Relaxed structures from a DFT study of the Σ53 (950)[001] symmetric tilt grain boundary in fcc Cu

They can include metastable forms and reference structures, such as a clean host or a free molecule. Learned potentials proposed many of the starting structures, and made any amorphous part.

One form of the boundary (Cu164), relaxed in r2SCAN:
164
Lattice="3.5757 0 0 0 18.4068 0 0 0 29.1009" pbc="T T T"
Cu 0 13.375 0.132
Cu 1.788 17.339 0.065
Cu 1.788 9.391 0.271
Cu 0 5.382 0.494
Cu 1.788 1.39 0.694
Cu 0 15.784 0.905
Cu 1.788 11.827 0.96
Cu 0 7.813 1.171
Cu 1.788 3.821 1.372
Cu 0 18.219 1.594
Cu 1.788 14.235 1.734
Cu 0 10.271 1.8
Cu 1.788 6.247 2.059
Cu 0 2.262 2.249
Cu 1.788 16.644 2.492
Cu 0 12.68 2.569
Cu 1.788 8.692 2.683
Cu 0 4.689 2.934
Cu 1.788 0.701 3.108
Cu 1.788 11.132 3.399
Cu 0 15.09 3.355
Cu 0 7.107 3.607
Cu 1.788 3.128 3.816
Cu 0 17.521 4.009
Cu 0 9.583 4.186
Cu 1.788 13.543 4.152
Cu 1.788 5.555 4.525
Cu 0 1.582 4.698
Cu 0 11.956 5.014
Cu 1.788 15.919 4.959
Cu 1.788 7.986 5.085
Cu 0 4.027 5.357
Cu 1.788 0.037 5.476
Cu 1.788 10.436 5.88
Cu 0 14.381 5.855
Cu 0 6.418 6.11
Cu 1.788 2.435 6.27
Cu 0 16.783 6.399
Cu 0 8.906 6.478
Cu 1.788 12.828 6.474
Cu 1.788 4.929 7.074
Cu 0 0.911 7.243
Cu 1.788 7.384 7.525
Cu 0 11.217 7.569
Cu 1.788 15.127 7.634
Cu 0 3.376 7.668
Cu 1.788 17.715 7.698
Cu 0 8.511 8.718
Cu 1.788 12.579 8.748
Cu 1.788 2.013 8.846
Cu 0 5.923 8.782
Cu 0 16.588 8.891
Cu 1.788 10.114 9.172
Cu 0 14.132 9.342
Cu 0 3.625 9.941
Cu 1.788 18.109 9.937
Cu 1.788 7.58 10.016
Cu 0 11.638 10.145
Cu 1.788 15.621 10.305
Cu 0 1.233 10.535
Cu 1.788 5.178 10.56
Cu 0 9.241 10.94
Cu 1.788 13.23 11.059
Cu 0 17.189 11.33
Cu 1.788 2.753 11.401
Cu 0 6.715 11.457
Cu 1.788 10.785 11.717
Cu 0 14.759 11.89
Cu 1.788 0.38 12.229
Cu 0 4.339 12.264
Cu 1.788 8.317 12.406
Cu 0 12.331 12.599
Cu 1.788 16.31 12.809
Cu 0 1.928 13.017
Cu 1.788 5.887 13.06
Cu 0 9.905 13.307
Cu 1.788 13.892 13.482
Cu 0 17.895 13.732
Cu 1.788 3.477 13.846
Cu 0 7.441 13.924
Cu 1.788 11.465 14.167
Cu 0 15.45 14.357
Cu 1.788 1.068 14.615
Cu 0 5.032 14.682
Cu 1.788 9.016 14.822
Cu 0 13.025 15.044
Cu 1.788 17.017 15.245
Cu 0 2.623 15.455
Cu 1.788 6.58 15.511
Cu 0 10.593 15.721
Cu 1.788 14.586 15.922
Cu 0 0.188 16.144
Cu 1.788 4.171 16.284
Cu 0 8.136 16.351
Cu 1.788 12.16 16.609
Cu 0 16.145 16.799
Cu 1.788 1.762 17.042
Cu 0 5.726 17.12
Cu 1.788 9.715 17.234
Cu 0 13.718 17.484
Cu 1.788 17.705 17.659
Cu 0 3.317 17.906
Cu 1.788 7.275 17.949
Cu 0 11.3 18.157
Cu 1.788 15.279 18.367
Cu 0 0.886 18.56
Cu 1.788 4.864 18.702
Cu 0 8.824 18.737
Cu 1.788 12.852 19.076
Cu 0 16.825 19.249
Cu 1.788 2.488 19.509
Cu 0 6.451 19.565
Cu 1.788 10.421 19.636
Cu 0 14.38 19.907
Cu 1.788 18.37 20.026
Cu 0 4.025 20.406
Cu 1.788 7.971 20.431
Cu 0 11.989 20.661
Cu 1.788 15.972 20.821
Cu 0 1.624 20.95
Cu 1.788 5.579 21.025
Cu 0 9.501 21.029
Cu 1.788 13.478 21.624
Cu 0 17.496 21.794
Cu 0 7.19 22.12
Cu 1.788 11.022 22.075
Cu 1.788 0.692 22.248
Cu 1.788 3.28 22.184
Cu 0 15.031 22.218
Cu 1.788 5.828 23.298
Cu 0 9.896 23.268
Cu 0 12.484 23.332
Cu 0 1.819 23.441
Cu 1.788 16.393 23.397
Cu 1.788 8.293 23.723
Cu 0 4.275 23.892
Cu 1.788 0.298 24.488
Cu 0 14.782 24.492
Cu 1.788 10.827 24.567
Cu 0 6.769 24.696
Cu 1.788 2.786 24.856
Cu 1.788 13.229 25.111
Cu 0 17.174 25.086
Cu 0 9.166 25.49
Cu 1.788 5.176 25.609
Cu 0 1.217 25.881
Cu 0 11.691 26.007
Cu 1.788 15.654 25.952
Cu 1.788 7.622 26.268
Cu 0 3.648 26.441
Cu 0 14.068 26.814
Cu 1.788 18.027 26.78
Cu 1.788 10.09 26.957
Cu 0 6.076 27.15
Cu 1.788 2.097 27.359
Cu 1.788 12.52 27.611
Cu 0 16.479 27.567
Cu 0 8.502 27.858
Cu 1.788 4.514 28.032
Cu 0 0.512 28.283
Cu 1.788 14.93 28.397
Cu 0 10.966 28.474
Cu 1.788 6.942 28.717
Cu 0 2.957 28.907

One form of the boundary (Cu168), relaxed in r2SCAN:
168
Lattice="3.5757 0 0 0 18.4068 0 0 0 29.7907" pbc="T T T"
Cu 2.682 18.237 0.016
Cu 0.894 14.195 0.322
Cu 0.894 6.268 0.433
Cu 2.682 10.224 0.389
Cu 2.682 2.275 0.654
Cu 0.894 16.66 0.925
Cu 2.682 12.638 1.148
Cu 0.894 8.681 1.194
Cu 2.682 4.72 1.276
Cu 0.894 0.703 1.566
Cu 2.682 15.077 1.849
Cu 2.682 7.137 2.026
Cu 0.894 11.088 1.987
Cu 0.894 3.153 2.169
Cu 2.682 17.543 2.441
Cu 0.894 13.505 2.735
Cu 2.682 9.544 2.819
Cu 0.894 5.588 2.869
Cu 2.682 1.574 3.102
Cu 0.894 15.961 3.346
Cu 0.894 8.004 3.624
Cu 2.682 11.955 3.579
Cu 2.682 4.035 3.701
Cu 0.894 0.004 4.007
Cu 2.682 14.374 4.277
Cu 0.894 10.404 4.427
Cu 2.682 6.452 4.462
Cu 0.894 2.448 4.6
Cu 2.682 16.856 4.843
Cu 0.894 12.821 5.189
Cu 0.894 4.9 5.305
Cu 2.682 8.866 5.266
Cu 2.682 0.843 5.57
Cu 0.894 15.256 5.754
Cu 0.894 7.333 6.026
Cu 2.682 11.292 5.998
Cu 2.682 3.354 6.074
Cu 0.894 17.715 6.5
Cu 2.682 13.681 6.772
Cu 2.682 5.734 6.893
Cu 0.894 9.71 6.878
Cu 0.894 1.711 6.999
Cu 2.682 16.183 7.154
Cu 0.894 12.178 7.725
Cu 0.894 4.202 7.82
Cu 2.682 8.193 7.785
Cu 2.682 0.061 8.223
Cu 0.894 14.628 8.19
Cu 2.682 2.632 8.312
Cu 0.894 6.626 8.311
Cu 2.682 10.619 8.311
Cu 2.682 13.117 9.446
Cu 2.682 15.72 9.394
Cu 0.894 1.411 9.482
Cu 2.682 5.202 9.459
Cu 0.894 9.149 9.458
Cu 0.894 17.311 9.855
Cu 2.682 2.861 10.565
Cu 0.894 6.782 10.578
Cu 2.682 10.753 10.588
Cu 0.894 14.743 10.689
Cu 2.682 0.369 10.876
Cu 0.894 4.388 11.14
Cu 2.682 8.341 11.154
Cu 0.894 12.317 11.202
Cu 2.682 16.377 11.641
Cu 0.894 1.931 11.935
Cu 2.682 5.907 12.018
Cu 0.894 9.867 12.033
Cu 2.682 13.851 12.126
Cu 0.894 17.9 12.445
Cu 2.682 3.53 12.842
Cu 0.894 7.496 12.88
Cu 2.682 11.46 12.906
Cu 0.894 15.439 13.107
Cu 2.682 1.04 13.388
Cu 0.894 5.075 13.619
Cu 2.682 9.039 13.65
Cu 0.894 13.003 13.714
Cu 2.682 17.018 14.03
Cu 0.894 2.63 14.331
Cu 2.682 6.628 14.449
Cu 0.894 10.585 14.48
Cu 2.682 14.557 14.614
Cu 0.894 0.169 14.911
Cu 2.682 4.212 15.217
Cu 0.894 8.183 15.285
Cu 2.682 12.138 15.328
Cu 0.894 16.132 15.549
Cu 2.682 1.747 15.82
Cu 0.894 5.769 16.043
Cu 2.682 9.725 16.089
Cu 0.894 13.687 16.172
Cu 2.682 17.704 16.462
Cu 0.894 3.329 16.744
Cu 2.682 7.318 16.883
Cu 0.894 11.27 16.921
Cu 2.682 15.254 17.064
Cu 0.894 0.864 17.337
Cu 2.682 4.902 17.63
Cu 0.894 8.863 17.715
Cu 2.682 12.819 17.765
Cu 0.894 16.832 17.998
Cu 2.682 2.446 18.241
Cu 0.894 6.452 18.474
Cu 2.682 10.403 18.52
Cu 0.894 14.372 18.596
Cu 2.682 18.403 18.902
Cu 0.894 4.033 19.172
Cu 2.682 8.003 19.322
Cu 0.894 11.955 19.357
Cu 2.682 15.958 19.495
Cu 0.894 1.551 19.739
Cu 2.682 5.586 20.085
Cu 0.894 9.54 20.162
Cu 2.682 13.506 20.201
Cu 0.894 17.564 20.465
Cu 2.682 3.151 20.65
Cu 0.894 7.115 20.893
Cu 2.682 11.074 20.922
Cu 0.894 15.053 20.969
Cu 2.682 0.692 21.395
Cu 0.894 4.725 21.668
Cu 2.682 8.697 21.773
Cu 0.894 12.673 21.788
Cu 2.682 16.696 21.894
Cu 0.894 2.224 22.049
Cu 2.682 6.229 22.62
Cu 0.894 10.214 22.681
Cu 2.682 14.205 22.715
Cu 2.682 3.779 23.085
Cu 0.894 18.346 23.119
Cu 0.894 7.788 23.206
Cu 2.682 11.781 23.206
Cu 0.894 15.775 23.207
Cu 0.894 2.687 24.29
Cu 0.894 5.29 24.342
Cu 2.682 9.258 24.353
Cu 0.894 13.204 24.355
Cu 2.682 16.996 24.377
Cu 2.682 1.096 24.75
Cu 0.894 7.654 25.483
Cu 2.682 11.624 25.473
Cu 0.894 15.545 25.461
Cu 2.682 3.664 25.584
Cu 0.894 18.038 25.772
Cu 0.894 10.066 26.05
Cu 2.682 14.018 26.035
Cu 2.682 6.09 26.097
Cu 0.894 2.029 26.536
Cu 2.682 16.476 26.831
Cu 2.682 8.54 26.928
Cu 0.894 12.499 26.913
Cu 0.894 4.556 27.021
Cu 2.682 0.507 27.341
Cu 0.894 14.876 27.737
Cu 0.894 6.947 27.801
Cu 2.682 10.91 27.775
Cu 2.682 2.968 28.003
Cu 0.894 17.367 28.283
Cu 0.894 9.368 28.545
Cu 2.682 13.332 28.515
Cu 2.682 5.404 28.61
Cu 0.894 1.389 28.925
Cu 2.682 15.776 29.226
Cu 0.894 11.779 29.345
Cu 2.682 7.822 29.376
Cu 0.894 3.849 29.509

One form of the boundary (Cu168), relaxed in r2SCAN:
168
Lattice="3.5757 0 0 0 18.4068 0 0 0 29.7924" pbc="T T T"
Cu 1.788 17.159 0.13
Cu 0 13.152 0.332
Cu 0 5.255 0.383
Cu 1.788 9.203 0.358
Cu 1.788 1.248 0.586
Cu 0 15.575 1.054
Cu 1.788 3.702 1.231
Cu 0 7.662 1.179
Cu 1.788 11.606 1.165
Cu 0 18.05 1.576
Cu 1.788 14.021 1.917
Cu 1.788 6.119 1.979
Cu 0 10.068 1.968
Cu 0 2.138 2.072
Cu 1.788 16.449 2.571
Cu 0 4.562 2.815
Cu 1.788 8.518 2.795
Cu 0 12.468 2.773
Cu 1.788 0.541 2.996
Cu 0 14.888 3.517
Cu 0 6.971 3.616
Cu 1.788 10.928 3.611
Cu 1.788 3.006 3.652
Cu 0 17.326 4.018
Cu 1.788 13.351 4.343
Cu 0 1.458 4.433
Cu 1.788 5.431 4.379
Cu 0 9.391 4.375
Cu 1.788 15.743 5.092
Cu 0 3.837 5.242
Cu 1.788 7.797 5.231
Cu 0 11.769 5.227
Cu 1.788 18.24 5.37
Cu 1.788 2.319 6.14
Cu 0 6.271 6.115
Cu 1.788 10.243 6.117
Cu 0 14.238 6.058
Cu 0 16.667 6.539
Cu 0 0.782 6.681
Cu 1.788 4.718 6.672
Cu 0 8.673 6.67
Cu 1.788 12.671 6.665
Cu 0 3.209 7.806
Cu 1.788 7.14 7.806
Cu 0 11.118 7.806
Cu 1.788 15.13 7.806
Cu 1.788 17.831 7.806
Cu 0 0.782 8.93
Cu 1.788 4.718 8.94
Cu 0 8.673 8.941
Cu 1.788 12.671 8.947
Cu 0 16.667 9.073
Cu 1.788 2.319 9.472
Cu 0 6.271 9.496
Cu 1.788 10.243 9.494
Cu 0 14.238 9.554
Cu 1.788 18.24 10.242
Cu 0 3.837 10.37
Cu 1.788 7.797 10.381
Cu 0 11.769 10.384
Cu 1.788 15.743 10.52
Cu 0 1.458 11.179
Cu 1.788 5.431 11.233
Cu 0 9.391 11.237
Cu 1.788 13.351 11.269
Cu 0 17.326 11.594
Cu 1.788 3.006 11.959
Cu 0 6.971 11.995
Cu 1.788 10.928 12.001
Cu 0 14.888 12.095
Cu 1.788 0.541 12.615
Cu 0 4.562 12.797
Cu 1.788 8.518 12.817
Cu 0 12.468 12.839
Cu 1.788 16.449 13.041
Cu 0 2.138 13.539
Cu 1.788 6.119 13.633
Cu 0 10.068 13.644
Cu 1.788 14.021 13.694
Cu 0 18.05 14.036
Cu 1.788 3.702 14.38
Cu 0 7.662 14.433
Cu 1.788 11.606 14.447
Cu 0 15.575 14.558
Cu 1.788 1.248 15.026
Cu 0 5.255 15.229
Cu 1.788 9.203 15.254
Cu 0 13.152 15.279
Cu 1.788 17.159 15.482
Cu 0 2.832 15.95
Cu 1.788 6.801 16.061
Cu 0 10.745 16.075
Cu 1.788 14.704 16.127
Cu 0 0.357 16.472
Cu 1.788 4.386 16.814
Cu 0 8.339 16.864
Cu 1.788 12.287 16.875
Cu 0 16.269 16.968
Cu 1.788 1.958 17.467
Cu 0 5.939 17.669
Cu 1.788 9.889 17.691
Cu 0 13.845 17.711
Cu 1.788 17.866 17.893
Cu 0 3.519 18.413
Cu 1.788 7.479 18.507
Cu 0 11.435 18.513
Cu 1.788 15.401 18.549
Cu 0 1.081 18.914
Cu 1.788 5.056 19.239
Cu 0 9.016 19.271
Cu 1.788 12.976 19.275
Cu 0 16.948 19.329
Cu 1.788 2.663 19.988
Cu 0 6.638 20.123
Cu 1.788 10.609 20.127
Cu 0 14.57 20.138
Cu 1.788 0.167 20.266
Cu 0 4.169 20.954
Cu 1.788 8.164 21.014
Cu 0 12.136 21.012
Cu 1.788 16.088 21.036
Cu 0 1.74 21.435
Cu 1.788 5.736 21.561
Cu 0 9.734 21.567
Cu 1.788 13.689 21.568
Cu 0 17.625 21.578
Cu 1.788 0.576 22.702
Cu 1.788 3.277 22.702
Cu 0 7.289 22.702
Cu 1.788 11.267 22.702
Cu 0 15.198 22.702
Cu 1.788 5.736 23.843
Cu 0 9.734 23.837
Cu 1.788 13.689 23.836
Cu 0 17.625 23.827
Cu 0 1.74 23.969
Cu 1.788 8.164 24.391
Cu 0 12.136 24.392
Cu 1.788 16.088 24.368
Cu 0 4.169 24.45
Cu 1.788 0.167 25.138
Cu 0 6.638 25.281
Cu 1.788 10.609 25.277
Cu 0 14.57 25.266
Cu 1.788 2.663 25.416
Cu 0 9.016 26.133
Cu 1.788 12.976 26.129
Cu 0 16.948 26.075
Cu 1.788 5.056 26.165
Cu 0 1.081 26.49
Cu 1.788 7.479 26.897
Cu 0 11.435 26.892
Cu 1.788 15.401 26.856
Cu 0 3.519 26.991
Cu 1.788 17.866 27.511
Cu 0 5.939 27.735
Cu 1.788 9.889 27.713
Cu 0 13.845 27.693
Cu 1.788 1.958 27.937
Cu 0 16.269 28.436
Cu 0 8.339 28.54
Cu 1.788 12.287 28.529
Cu 1.788 4.386 28.591
Cu 0 0.357 28.932
Cu 1.788 6.801 29.343
Cu 0 10.745 29.329
Cu 1.788 14.704 29.277
Cu 0 2.832 29.454

The cleaved cell (Cu164), relaxed in r2SCAN:
164
Lattice="3.5757 0 0 0 18.4068 0 0 0 42.1009" pbc="T T F"
Cu 0 8.54 6.88
Cu 1.788 12.535 7.06
Cu 0 16.529 7.231
Cu 1.788 2.106 7.397
Cu 0 6.099 7.497
Cu 1.788 10.09 7.624
Cu 0 14.086 7.805
Cu 1.788 18.077 7.982
Cu 0 3.66 8.129
Cu 1.788 7.637 8.256
Cu 0 11.638 8.441
Cu 1.788 15.633 8.616
Cu 0 1.217 8.792
Cu 1.788 5.199 8.93
Cu 0 9.236 9.184
Cu 1.788 13.233 9.368
Cu 0 17.224 9.54
Cu 1.788 2.802 9.702
Cu 0 6.776 9.847
Cu 1.788 10.794 10.049
Cu 0 14.788 10.23
Cu 1.788 0.374 10.411
Cu 0 4.352 10.554
Cu 1.788 8.335 10.711
Cu 0 12.341 10.913
Cu 1.788 16.335 11.086
Cu 0 1.921 11.267
Cu 1.788 5.897 11.399
Cu 0 9.906 11.593
Cu 1.788 13.903 11.785
Cu 0 17.895 11.958
Cu 1.788 3.474 12.126
Cu 0 7.457 12.263
Cu 1.788 11.472 12.483
Cu 0 15.465 12.661
Cu 1.788 1.053 12.847
Cu 0 5.029 12.987
Cu 1.788 9.024 13.134
Cu 0 13.031 13.353
Cu 1.788 17.018 13.52
Cu 0 2.606 13.718
Cu 1.788 6.581 13.83
Cu 0 10.595 14.021
Cu 1.788 14.589 14.216
Cu 0 0.175 14.386
Cu 1.788 4.157 14.561
Cu 0 8.139 14.67
Cu 1.788 12.162 14.921
Cu 0 16.145 15.094
Cu 1.788 1.744 15.294
Cu 0 5.72 15.421
Cu 1.788 9.719 15.545
Cu 0 13.719 15.789
Cu 1.788 17.7 15.932
Cu 0 3.302 16.176
Cu 1.788 7.277 16.261
Cu 0 11.302 16.467
Cu 1.788 15.278 16.664
Cu 0 0.874 16.818
Cu 1.788 4.853 16.984
Cu 0 8.825 17.053
Cu 1.788 12.853 17.39
Cu 0 16.822 17.545
Cu 1.788 2.473 17.775
Cu 0 6.443 17.864
Cu 1.788 10.418 17.953
Cu 0 14.377 18.213
Cu 1.788 18.362 18.302
Cu 0 4.009 18.679
Cu 1.788 7.963 18.739
Cu 0 11.985 18.971
Cu 1.788 15.968 19.115
Cu 0 1.607 19.213
Cu 1.788 5.559 19.309
Cu 0 9.492 19.346
Cu 1.788 13.473 19.937
Cu 0 17.49 20.096
Cu 0 7.17 20.41
Cu 1.788 11.017 20.39
Cu 1.788 0.691 20.519
Cu 1.788 3.269 20.458
Cu 0 15.025 20.52
Cu 1.788 5.822 21.581
Cu 0 9.895 21.582
Cu 0 12.472 21.643
Cu 0 1.813 21.711
Cu 1.788 16.373 21.691
Cu 1.788 8.286 22.005
Cu 0 4.269 22.164
Cu 1.788 0.288 22.755
Cu 0 14.763 22.792
Cu 1.788 10.81 22.888
Cu 0 6.765 22.985
Cu 1.788 2.781 23.13
Cu 1.788 13.213 23.422
Cu 0 17.166 23.362
Cu 0 9.158 23.799
Cu 1.788 5.174 23.888
Cu 0 1.215 24.147
Cu 1.788 15.646 24.237
Cu 0 11.676 24.326
Cu 1.788 7.619 24.556
Cu 0 3.65 24.711
Cu 1.788 18.029 25.048
Cu 0 14.057 25.117
Cu 1.788 10.077 25.283
Cu 0 6.075 25.437
Cu 1.788 2.099 25.634
Cu 0 16.48 25.84
Cu 1.788 12.506 25.925
Cu 0 8.496 26.169
Cu 1.788 4.516 26.312
Cu 0 0.516 26.555
Cu 1.788 14.923 26.68
Cu 0 10.947 26.807
Cu 1.788 6.942 27.007
Cu 0 2.958 27.18
Cu 1.788 17.342 27.43
Cu 0 13.361 27.54
Cu 1.788 9.378 27.715
Cu 0 5.385 27.884
Cu 1.788 1.391 28.08
Cu 0 15.784 28.27
Cu 1.788 11.81 28.382
Cu 0 7.815 28.581
Cu 1.788 3.827 28.748
Cu 0 18.227 28.967
Cu 1.788 14.232 29.114
Cu 0 10.257 29.254
Cu 1.788 6.261 29.44
Cu 0 2.269 29.617
Cu 1.788 16.66 29.838
Cu 0 12.677 29.975
Cu 1.788 8.691 30.143
Cu 0 4.7 30.316
Cu 1.788 0.703 30.508
Cu 0 15.101 30.702
Cu 1.788 11.125 30.834
Cu 0 7.131 31.015
Cu 1.788 3.138 31.188
Cu 0 17.539 31.39
Cu 1.788 13.556 31.547
Cu 0 9.578 31.69
Cu 1.788 5.585 31.871
Cu 0 1.59 32.052
Cu 1.788 15.98 32.253
Cu 0 12.006 32.399
Cu 1.788 8.02 32.56
Cu 0 4.029 32.733
Cu 1.788 0.033 32.917
Cu 0 14.402 33.171
Cu 1.788 10.421 33.309
Cu 0 6.43 33.485
Cu 1.788 2.435 33.66
Cu 0 16.841 33.845
Cu 1.788 12.864 33.972
Cu 0 8.873 34.119
Cu 1.788 4.883 34.296
Cu 0 0.887 34.477
Cu 1.788 15.302 34.604
Cu 0 11.31 34.704
Cu 1.788 7.326 34.87
Cu 0 3.332 35.041
Cu 1.788 17.744 35.221

The cleaved cell (Cu164), relaxed in r2SCAN:
164
Lattice="3.5757 0 0 0 18.4068 0 0 0 42.1009" pbc="T T F"
Cu 1.788 7.012 6.147
Cu 0 10.969 6.317
Cu 0 8.525 6.872
Cu 1.788 12.505 7.1
Cu 0 16.526 7.323
Cu 0 6.09 7.539
Cu 1.788 10.063 7.695
Cu 0 14.073 7.874
Cu 1.788 18.058 8.121
Cu 0 3.671 8.26
Cu 1.788 7.658 8.429
Cu 0 11.67 8.616
Cu 1.788 15.614 8.697
Cu 0 1.223 8.892
Cu 1.788 5.196 9.016
Cu 0 9.232 9.296
Cu 1.788 13.237 9.465
Cu 0 17.22 9.629
Cu 1.788 2.759 9.695
Cu 0 6.768 9.959
Cu 1.788 10.785 10.16
Cu 0 14.784 10.315
Cu 1.788 0.38 10.487
Cu 0 4.334 10.619
Cu 1.788 8.337 10.822
Cu 0 12.343 11.025
Cu 1.788 16.331 11.173
Cu 0 1.922 11.333
Cu 1.788 5.892 11.488
Cu 0 9.911 11.715
Cu 1.788 13.905 11.888
Cu 0 17.893 12.043
Cu 1.788 3.463 12.185
Cu 0 7.458 12.373
Cu 1.788 11.475 12.597
Cu 0 15.463 12.751
Cu 1.788 1.048 12.919
Cu 0 5.021 13.052
Cu 1.788 9.023 13.235
Cu 0 13.032 13.454
Cu 1.788 17.016 13.608
Cu 0 2.601 13.786
Cu 1.788 6.577 13.925
Cu 0 10.597 14.137
Cu 1.788 14.59 14.319
Cu 0 0.173 14.472
Cu 1.788 4.151 14.633
Cu 0 8.141 14.777
Cu 1.788 12.163 15.03
Cu 0 16.144 15.186
Cu 1.788 1.739 15.366
Cu 0 5.713 15.498
Cu 1.788 9.717 15.647
Cu 0 13.718 15.889
Cu 1.788 17.695 16.019
Cu 0 3.297 16.248
Cu 1.788 7.274 16.355
Cu 0 11.301 16.58
Cu 1.788 15.277 16.76
Cu 0 0.87 16.904
Cu 1.788 4.845 17.065
Cu 0 8.825 17.161
Cu 1.788 12.852 17.493
Cu 0 16.82 17.636
Cu 1.788 2.467 17.847
Cu 0 6.437 17.944
Cu 1.788 10.414 18.056
Cu 0 14.377 18.31
Cu 1.788 18.358 18.388
Cu 0 4.005 18.758
Cu 1.788 7.958 18.837
Cu 0 11.984 19.076
Cu 1.788 15.967 19.211
Cu 0 1.606 19.299
Cu 1.788 5.553 19.392
Cu 0 9.488 19.457
Cu 1.788 13.475 20.037
Cu 0 17.488 20.185
Cu 1.788 3.262 20.533
Cu 0 7.16 20.494
Cu 1.788 11.021 20.491
Cu 1.788 0.687 20.604
Cu 0 15.026 20.617
Cu 1.788 5.83 21.665
Cu 0 9.914 21.691
Cu 0 12.484 21.746
Cu 0 1.817 21.795
Cu 1.788 16.383 21.784
Cu 1.788 8.297 22.088
Cu 0 4.278 22.241
Cu 1.788 0.301 22.843
Cu 0 14.777 22.891
Cu 1.788 10.824 22.992
Cu 0 6.778 23.069
Cu 1.788 2.795 23.204
Cu 1.788 13.226 23.523
Cu 0 17.179 23.452
Cu 0 9.165 23.901
Cu 1.788 5.189 23.97
Cu 0 1.23 24.235
Cu 1.788 15.66 24.337
Cu 0 11.686 24.437
Cu 1.788 7.63 24.653
Cu 0 3.665 24.788
Cu 1.788 18.045 25.135
Cu 0 14.067 25.216
Cu 1.788 10.087 25.384
Cu 0 6.092 25.521
Cu 1.788 2.116 25.709
Cu 0 16.493 25.933
Cu 1.788 12.517 26.03
Cu 0 8.506 26.272
Cu 1.788 4.534 26.39
Cu 0 0.532 26.64
Cu 1.788 14.935 26.779
Cu 0 10.956 26.922
Cu 1.788 6.957 27.108
Cu 0 2.98 27.255
Cu 1.788 17.361 27.516
Cu 0 13.373 27.644
Cu 1.788 9.39 27.818
Cu 0 5.407 27.961
Cu 1.788 1.414 28.148
Cu 0 15.8 28.36
Cu 1.788 11.821 28.489
Cu 0 7.829 28.686
Cu 1.788 3.853 28.821
Cu 0 18.248 29.052
Cu 1.788 14.244 29.218
Cu 0 10.265 29.375
Cu 1.788 6.279 29.543
Cu 0 2.294 29.686
Cu 1.788 16.679 29.921
Cu 0 12.688 30.085
Cu 1.788 8.703 30.259
Cu 0 4.728 30.391
Cu 1.788 0.728 30.574
Cu 0 15.116 30.791
Cu 1.788 11.147 30.939
Cu 0 7.157 31.123
Cu 1.788 3.173 31.247
Cu 0 17.559 31.468
Cu 1.788 13.559 31.646
Cu 0 9.594 31.802
Cu 1.788 5.62 31.975
Cu 0 1.608 32.116
Cu 1.788 15.997 32.331
Cu 0 11.989 32.571
Cu 1.788 8.002 32.738
Cu 0 4.066 32.809
Cu 1.788 0.039 32.985
Cu 0 14.421 33.252
Cu 1.788 10.456 33.37
Cu 1.788 2.482 33.65
Cu 0 6.456 33.572
Cu 0 16.856 33.92
Cu 1.788 12.896 34.007
Cu 0 8.909 34.114
Cu 1.788 4.881 34.349
Cu 0 0.884 34.575
Cu 1.788 15.331 34.683
Cu 0 3.325 35.161
Cu 1.788 17.764 35.34
Cu 1.788 1.793 35.954
